Relaxed structures: Sr2RhH5

In Sr2RhH5, a fraction x of the Sr atoms was replaced by Ba. Every composition used one cell of 16 atoms with 4 of these sites, and the atoms and the lattice relaxed.

Sr2RhH5 (I4mm), relaxed in HSE06 (VASP):
{"group": "I4mm", "cell": {"a": 5.332, "c": 7.749}, "sites": [["H", "2a", 0, 0, 0.9876], ["H", "8c", 0.2214, 0.2214, 0.742], ["Rh", "2a", 0, 0, 0.7562], ["Sr", "4b", 0, 0.5, 0.497]]}

BaSr3Rh2H10 (Pmm2), relaxed in PBEsol (GPAW):
{"group": "Pmm2", "cell": {"a": 5.298, "b": 5.425, "c": 7.77}, "sites": [["Ba", "1b", 0, 0.5, 0.0053], ["H", "1a", 0, 0, 0.0188], ["H", "1d", 0.5, 0.5, 0.5072], ["H", "4i", 0.2253, 0.2168, 0.2657], ["H", "4i", 0.281, 0.277, 0.7488], ["Rh", "1a", 0, 0, 0.252], ["Rh", "1d", 0.5, 0.5, 0.7361], ["Sr", "1b", 0, 0.5, 0.5018], ["Sr", "1c", 0.5, 0, 0.0041], ["Sr", "1c", 0.5, 0, 0.5051]]}

BaSr3Rh2H10 (Pmm2), relaxed in r2SCAN (VASP):
{"group": "Pmm2", "cell": {"a": 5.358, "b": 5.47, "c": 7.859}, "sites": [["Ba", "1b", 0, 0.5, 0.0045], ["H", "1a", 0, 0, 0.02], ["H", "1d", 0.5, 0.5, 0.5089], ["H", "4i", 0.2226, 0.2148, 0.2657], ["H", "4i", 0.2835, 0.2792, 0.7488], ["Rh", "1a", 0, 0, 0.2524], ["Rh", "1d", 0.5, 0.5, 0.7366], ["Sr", "1b", 0, 0.5, 0.5011], ["Sr", "1c", 0.5, 0, 0.0028], ["Sr", "1c", 0.5, 0, 0.5038]]}

BaSrRhH5 (Imm2), relaxed in PBEsol (GPAW):
{"group": "Imm2", "cell": {"a": 5.311, "b": 5.577, "c": 7.872}, "sites": [["Ba", "2b", 0, 0.5, 0.0074], ["H", "2a", 0, 0, 0.0151], ["H", "8e", 0.2205, 0.2154, 0.2563], ["Rh", "2a", 0, 0, 0.2435], ["Sr", "2b", 0, 0.5, 0.5029]]}

BaSrRhH5 (Imm2), relaxed in r2SCAN (VASP):
{"group": "Imm2", "cell": {"a": 5.378, "b": 5.614, "c": 7.966}, "sites": [["Ba", "2b", 0, 0.5, 0.0062], ["H", "2a", 0, 0, 0.0161], ["H", "8e", 0.2178, 0.2136, 0.2565], ["Rh", "2a", 0, 0, 0.2441], ["Sr", "2b", 0, 0.5, 0.5019]]}

Ba3SrRh2H10 (Pmm2), relaxed in PBEsol (GPAW):
{"group": "Pmm2", "cell": {"a": 5.445, "b": 5.576, "c": 7.968}, "sites": [["Ba", "1b", 0, 0.5, 0.4972], ["Ba", "1b", 0, 0.5, 0.995], ["Ba", "1c", 0.5, 0, 0.494], ["H", "1a", 0, 0, 0.9877], ["H", "1d", 0.5, 0.5, 0.4765], ["H", "4i", 0.2203, 0.2106, 0.7512], ["H", "4i", 0.2869, 0.2822, 0.237], ["Rh", "1a", 0, 0, 0.7633], ["Rh", "1d", 0.5, 0.5, 0.2483], ["Sr", "1c", 0.5, 0, 0.9967]]}

Ba3SrRh2H10 (Pmm2), relaxed in r2SCAN (VASP):
{"group": "Pmm2", "cell": {"a": 5.503, "b": 5.619, "c": 8.064}, "sites": [["Ba", "1b", 0, 0.5, 0.4977], ["Ba", "1b", 0, 0.5, 0.9959], ["Ba", "1c", 0.5, 0, 0.4951], ["H", "1a", 0, 0, 0.9869], ["H", "1d", 0.5, 0.5, 0.4767], ["H", "4i", 0.2179, 0.2089, 0.751], ["H", "4i", 0.289, 0.2842, 0.2367], ["Rh", "1a", 0, 0, 0.7628], ["Rh", "1d", 0.5, 0.5, 0.2478], ["Sr", "1c", 0.5, 0, 0.998]]}

Ba2RhH5 (I4mm), relaxed in HSE06 (VASP):
{"group": "I4mm", "cell": {"a": 5.625, "c": 8.157}, "sites": [["Ba", "4b", 0, 0.5, 0.4967], ["H", "2a", 0, 0, 0.9798], ["H", "8c", 0.211, 0.211, 0.7441], ["Rh", "2a", 0, 0, 0.7561]]}

Ba2RhH5 (I4mm), relaxed in PBEsol (GPAW):
{"group": "I4mm", "cell": {"a": 5.579, "c": 8.065}, "sites": [["Ba", "4b", 0, 0.5, 0.496], ["H", "2a", 0, 0, 0.9796], ["H", "8c", 0.213, 0.213, 0.7447], ["Rh", "2a", 0, 0, 0.7556]]}

Ba2RhH5 (I4mm), relaxed in r2SCAN (VASP):
{"group": "I4mm", "cell": {"a": 5.629, "c": 8.164}, "sites": [["Ba", "4b", 0, 0.5, 0.4968], ["H", "2a", 0, 0, 0.9798], ["H", "8c", 0.2111, 0.2111, 0.7443], ["Rh", "2a", 0, 0, 0.7551]]}
